Relaxed structures: ZrV2Se4

In ZrV2Se4, every Se atom was replaced by S or Te. Each began in the structure of ZrV2Se4, and the atoms and the lattice relaxed within its symmetry.

ZrV2Se4 (Cm), spin-polarized, relaxed in PBEsol (VASP):
{"group": "Cm", "cell": {"a": 13.456, "b": 3.532, "c": 6.335, "beta": 116.52}, "sites": [["Se", "2a", 0.1137, 0, 0.7319], ["Se", "2a", 0.1405, 0.5, 0.2822], ["Se", "2a", 0.3546, 0.5, 0.1684], ["Se", "2a", 0.3727, 0, 0.6635], ["V", "2a", 0.2461, 0.5, 0.7157], ["V", "2a", 0.4907, 0, 0.418], ["Zr", "2a", 0.0008, 0, 0.0034]]}

ZrV2S4 (Cm), spin-polarized, relaxed in PBEsol (VASP):
{"group": "Cm", "cell": {"a": 12.948, "b": 3.355, "c": 5.971, "beta": 116.39}, "sites": [["S", "2a", 0.1168, 0, 0.7314], ["S", "2a", 0.1357, 0.5, 0.2854], ["S", "2a", 0.3598, 0.5, 0.1693], ["S", "2a", 0.3688, 0, 0.6598], ["V", "2a", 0.2461, 0.5, 0.7164], ["V", "2a", 0.4892, 0, 0.4282], ["Zr", "2a", 0.0027, 0, 0.9927]]}

ZrV2Te4 (Cm), spin-polarized, relaxed in PBEsol (VASP):
{"group": "Cm", "cell": {"a": 14.158, "b": 3.896, "c": 6.855, "beta": 117.69}, "sites": [["Te", "2a", 0.1135, 0, 0.7341], ["Te", "2a", 0.1422, 0.5, 0.2768], ["Te", "2a", 0.3525, 0.5, 0.1712], ["Te", "2a", 0.373, 0, 0.6621], ["V", "2a", 0.2476, 0.5, 0.717], ["V", "2a", 0.4932, 0, 0.4198], ["Zr", "2a", 0.4972, 0.5, 0.002]]}

ZrV2S4 (Cm), held on the lattice of ZrV2Se4, spin-polarized, relaxed in r2SCAN (VASP):
{"group": "Cm", "cell": {"a": 13.642, "b": 3.772, "c": 6.489, "beta": 117.02}, "sites": [["S", "2a", 0.1089, 0, 0.7186], ["S", "2a", 0.1233, 0.5, 0.2692], ["S", "2a", 0.3719, 0.5, 0.1598], ["S", "2a", 0.3809, 0, 0.6977], ["V", "2a", 0.2421, 0.5, 0.7148], ["V", "2a", 0.4863, 0, 0.4263], ["Zr", "2a", 0.0058, 0, 0.9967]]}

ZrV2S4 (Cm), held on the lattice of ZrV2Se4, spin-polarized, relaxed in PBEsol (VASP):
{"group": "Cm", "cell": {"a": 13.457, "b": 3.532, "c": 6.335, "beta": 116.52}, "sites": [["S", "2a", 0.1111, 0, 0.7185], ["S", "2a", 0.129, 0.5, 0.2851], ["S", "2a", 0.3672, 0.5, 0.1648], ["S", "2a", 0.3742, 0, 0.6823], ["V", "2a", 0.2442, 0.5, 0.7122], ["V", "2a", 0.4889, 0, 0.4216], ["Zr", "2a", 0.0044, 0, 0.9985]]}
